Relaxed structures: C2/c PrNbO4(010) on P42/mnm TiO2(100)

2 cells of PrNbO4(010) on 4 of TiO2(100), with [101] along [01-1]; the film is strained by −0.2% and −4.4% in the plane and +2.4% along its normal. The learned potential PET-MAD placed the film on the substrate, for up to three pairs of terminations. DFT then relaxed up to 6 Å on each side of the interface, with the rest of the substrate held and the rest of the film rigid, and the same atoms of each slab alone.

The interface (16 Nb, 128 O, 16 Pr and 32 Ti atoms), relaxed in r2SCAN+rVV10:
192
Lattice="2.9574 4.5875 0 -8.8722 4.5875 0 0 0 56" pbc="T T F"
O -2.959 1.715 7.474
O -0.002 1.715 7.474
O -5.917 6.302 7.474
O -2.959 6.302 7.474
Ti -1.482 2.211 8.449
Ti -7.397 6.798 8.449
Ti -4.44 6.799 8.449
Ti -1.482 6.798 8.449
O -5.912 3.413 9.231
O -2.955 3.413 9.231
O 0.003 3.413 9.231
O -5.912 8 9.231
O -1.478 1.005 9.817
O -7.393 5.592 9.817
O -4.435 5.592 9.817
O -1.478 5.592 9.817
Ti -5.925 4.555 10.691
Ti -2.967 4.555 10.691
Ti -0.01 4.555 10.691
Ti -5.925 9.142 10.691
O -4.437 3.74 11.585
O -1.479 3.74 11.585
O 1.478 3.74 11.585
O -4.437 8.327 11.585
O 0.001 1.45 12.099
O -5.914 6.037 12.099
O -2.957 6.037 12.099
O 0 6.037 12.099
Ti -4.436 2.294 13.004
Ti -1.479 2.294 13.004
Ti 1.479 2.294 13.004
Ti -4.436 6.881 13.004
O -5.915 3.192 13.902
O -2.957 3.192 13.902
O 0 3.192 13.902
O -5.915 7.779 13.902
O -1.479 0.898 14.4
O -7.394 5.485 14.4
O -4.436 5.485 14.4
O -1.479 5.485 14.4
Ti 0 0 15.298
Ti -5.915 4.588 15.298
Ti -2.957 4.588 15.298
Ti 0 4.588 15.298
O -4.436 3.69 16.196
O -1.479 3.69 16.196
O 1.479 3.689 16.196
O -4.436 8.277 16.196
O 0 1.396 16.694
O -5.915 5.983 16.694
O -2.957 5.983 16.694
O 0 5.983 16.694
Ti -4.436 2.294 17.592
Ti -1.479 2.294 17.592
Ti 1.479 2.294 17.592
Ti -4.436 6.881 17.592
O -5.915 3.192 18.49
O -2.957 3.192 18.49
O 0 3.192 18.49
O -5.915 7.779 18.49
O -1.479 0.898 18.987
O -7.394 5.485 18.987
O -4.436 5.485 18.987
O -1.479 5.485 18.987
Ti 0 0 19.885
Ti -5.915 4.588 19.885
Ti -2.957 4.588 19.885
Ti 0 4.588 19.885
O -4.41 3.674 20.731
O -4.457 8.275 20.747
O -1.472 3.672 20.813
O 1.468 3.67 20.758
O -0.022 1.358 21.347
O 0.042 5.92 21.344
O -5.936 5.959 21.314
O -2.953 5.957 21.272
Ti -4.43 6.83 22.049
Ti 1.376 2.364 22.167
Ti -1.518 2.41 22.26
Ti -1.404 6.764 22.274
O -5.842 3.29 22.854
O -5.946 7.827 23.047
O -2.971 3.138 23.118
O -0.037 3.207 23.117
O -7.408 5.648 23.632
O -4.358 5.747 23.601
O -1.544 5.455 23.656
O -1.467 0.853 24.042
Ti -5.835 4.58 24.133
Ti -8.657 4.507 24.363
Ti -0.041 4.58 24.782
Ti -3.04 4.96 24.796
O -4.162 8.262 25.088
O -4.514 3.93 25.272
O 0.626 3.193 25.863
O -1.898 3.871 25.896
O -0.339 5.792 26.045
O -6.098 6.022 26.157
O -2.935 6.145 26.199
O 2.765 4.549 26.253
Pr -1.254 1.852 27.03
Nb -6.623 7.438 27.14
Pr -5.881 3.825 27.191
Nb -1.898 5.154 27.561
O -3.592 4.405 28.161
O -4.971 7.575 28.228
O 0.92 2.169 28.323
O -0.288 5.718 28.449
O -1.354 3.467 28.824
O -2.561 6.665 28.844
O 1.867 4.605 28.909
O -5.809 5.067 29.259
Nb -4.321 6.12 29.702
Nb 0.296 3.982 29.77
Pr -3.523 2.807 30.144
Pr -7.965 5.039 30.138
O -3.461 5.026 30.943
O -4.903 7.368 30.938
O 0.856 2.691 30.983
O -0.368 5.148 31.041
O -0.613 0.382 32.031
O -5.049 2.676 32.031
O -1.931 2.848 32.031
O -6.367 5.141 32.031
Pr -2.012 5.055 32.911
Pr -6.448 7.349 32.911
Nb -1.272 1.614 33.23
Nb -5.708 3.908 33.23
O 0.317 2.267 34.048
O -4.119 4.561 34.048
O 0.093 5.557 34.051
O -4.343 7.851 34.051
O -1.9 3.416 34.804
O 2.31 4.408 34.8
O -6.336 5.709 34.804
O -2.127 6.702 34.8
Nb -3.49 2.76 35.618
Nb -7.926 5.054 35.618
Pr 0.206 3.909 35.94
Pr -4.231 6.203 35.94
O -2.832 1.53 36.82
O 0.288 1.7 36.819
O -7.268 3.824 36.82
O -4.148 3.994 36.819
O -1.352 3.823 37.853
O 1.766 3.994 37.853
O -5.788 6.117 37.853
O -2.67 6.288 37.853
Pr -1.272 1.614 38.733
Pr -5.708 3.908 38.733
Nb -2.011 5.055 39.053
Nb -6.447 7.349 39.053
O 0.832 2.116 39.873
O -3.604 4.41 39.873
O -0.422 5.708 39.87
O -4.858 8.002 39.87
O -1.387 3.261 40.622
O 1.797 4.563 40.626
O -5.823 5.555 40.622
O -2.639 6.856 40.626
Nb 0.207 3.907 41.441
Nb -4.229 6.2 41.441
Pr -3.491 2.762 41.763
Pr -7.927 5.056 41.763
O 0.865 2.677 42.643
O -3.571 4.971 42.643
O -0.452 5.14 42.641
O -4.888 7.434 42.641
O -0.641 0.388 43.733
O -5.077 2.682 43.733
O -1.903 2.841 43.734
O -6.34 5.134 43.734
Pr -2.009 5.055 44.576
Pr -6.445 7.349 44.576
Nb -1.271 1.614 44.963
Nb -5.707 3.908 44.963
O 0.392 2.217 45.72
O -4.044 4.511 45.72
O 0.023 5.6 45.721
O -4.414 7.894 45.721
O -1.8 3.281 46.514
O 2.219 4.535 46.511
O -6.236 5.575 46.514
O -2.217 6.829 46.511
Nb -3.488 2.763 47.3
Nb -7.924 5.056 47.3
Pr 0.208 3.909 47.607
Pr -4.228 6.202 47.607
O 0.641 1.822 48.485
O -3.795 4.116 48.485
O -0.224 5.998 48.485
O -4.66 8.291 48.485

The strained slab of C2/c PrNbO4(010) alone (16 Nb, 64 O and 16 Pr atoms), relaxed in r2SCAN+rVV10:
96
Lattice="2.9574 4.5875 0 -8.8722 4.5875 0 0 0 35.84" pbc="T T F"
O -1.734 3.651 6.816
O 2.067 4.074 6.816
O -6.171 5.944 6.816
O -2.369 6.368 6.816
Pr -1.312 1.569 7.73
Pr -5.748 3.862 7.73
Nb -2.051 5.009 7.984
Nb -6.487 7.303 7.984
O 0.692 2.181 8.781
O -3.744 4.474 8.781
O -0.359 5.545 8.78
O -4.795 7.839 8.78
O -1.496 3.257 9.586
O 1.832 4.469 9.586
O -5.933 5.551 9.586
O -2.604 6.763 9.586
Nb 0.168 3.863 10.342
Nb -4.268 6.157 10.342
Pr -3.529 2.716 10.705
Pr -7.965 5.01 10.705
O 0.801 2.629 11.563
O -3.635 4.923 11.563
O -0.466 5.097 11.563
O -4.902 7.39 11.563
O -0.652 0.337 12.614
O -5.088 2.631 12.614
O -1.97 2.802 12.614
O -6.406 5.096 12.614
Pr -2.051 5.01 13.495
Pr -6.487 7.303 13.495
Nb -1.311 1.569 13.814
Nb -5.747 3.863 13.814
O 0.278 2.222 14.631
O -4.158 4.516 14.631
O 0.053 5.512 14.635
O -4.383 7.805 14.635
O -1.94 3.37 15.387
O 2.27 4.363 15.383
O -6.376 5.664 15.387
O -2.166 6.656 15.383
Nb -3.53 2.715 16.202
Nb -7.966 5.008 16.202
Pr 0.166 3.864 16.524
Pr -4.27 6.157 16.524
O -2.871 1.485 17.404
O 0.248 1.654 17.402
O -7.308 3.779 17.404
O -4.188 3.948 17.402
O -1.391 3.778 18.437
O 1.726 3.949 18.437
O -5.828 6.072 18.437
O -2.71 6.243 18.437
Pr -1.312 1.569 19.317
Pr -5.748 3.863 19.317
Nb -2.051 5.01 19.636
Nb -6.487 7.303 19.636
O 0.792 2.071 20.457
O -3.644 4.365 20.457
O -0.461 5.663 20.454
O -4.898 7.956 20.454
O -1.427 3.216 21.205
O 1.757 4.517 21.209
O -5.863 5.509 21.205
O -2.679 6.811 21.209
Nb 0.167 3.861 22.024
Nb -4.269 6.155 22.024
Pr -3.531 2.717 22.346
Pr -7.967 5.01 22.346
O 0.825 2.632 23.226
O -3.611 4.926 23.226
O -0.491 5.095 23.224
O -4.927 7.389 23.224
O -1.943 2.795 24.317
O 2.277 4.93 24.316
O -6.379 5.089 24.317
O -2.159 7.224 24.316
Pr -2.049 5.009 25.159
Pr -6.485 7.303 25.159
Nb -1.31 1.568 25.547
Nb -5.746 3.862 25.547
O 0.352 2.172 26.304
O -4.084 4.466 26.304
O -0.017 5.555 26.305
O -4.453 7.848 26.305
O -1.84 3.236 27.098
O 2.18 4.49 27.094
O -6.276 5.529 27.098
O -2.257 6.784 27.094
Nb -3.528 2.717 27.883
Nb -7.964 5.011 27.883
Pr 0.168 3.863 28.191
Pr -4.268 6.157 28.191
O 0.601 1.777 29.069
O -3.835 4.071 29.069
O -0.263 5.952 29.069
O -4.699 8.246 29.069
